Sc2AlBi3 (P-6m2)

This crystal was modelled from Sc2AlSb3 (P-6m2; itself a randomly generated crystal) by replacing Sb by Bi.

PBEsol: plane-wave DFT (GPAW), gave the structure
PET-OMat-S: machine-learned potential, relaxed for itself
r2SCAN: meta-GGA DFT (VASP), at the PBEsol geometry

Computing times, on virtual CPUs of a shared server
Method | k-points | One run
PBEsol (GPAW) | 10×10×4 | 2.6 min on 2 CPUs
r2SCAN (VASP) | 10×10×4 | not given
PET-OMat-S | n/a | under 1 s on 1 CPU
One run is the wall time to compute the 6-atom cell from scratch, at fixed geometry with those k-points, plus any analysis of its bands, orbitals and charges, which differs between methods.

A machine-learned potential finds that this structure, once disturbed, distorts and gains at least 52 meV per atom. The density of states is a broadened average over interpolated bands, and can be 20% or more from the value at the Fermi level itself.

Formation energy (eV/atom): PBEsol gives −0.334, PET-OMat-S gives −0.247
Volume per atom (Å³): PBEsol gives 26.58, PET-OMat-S gives 28.26
Density of states at E_F (states/eV per atom): PBEsol gives 0.36, r2SCAN gives 0.29

It has no band gap in PBEsol, and the states at the Fermi level are mainly Sc d and Bi p.

At 0 K, PET-OMat-S finds it unstable against strain.

The crystal is hexagonal (P-6m2). Its primitive cell in extended XYZ format, in Å:
6
Lattice="4.2752 0 0 -2.1376 3.7024 0 0 0 10.074" pbc="T T T"
Al 2.138 1.234 5.037
Sc 2.138 1.234 1.725
Sc 2.138 1.234 8.349
Bi 0 2.468 6.747
Bi 0 0 0
Bi 0 2.468 3.327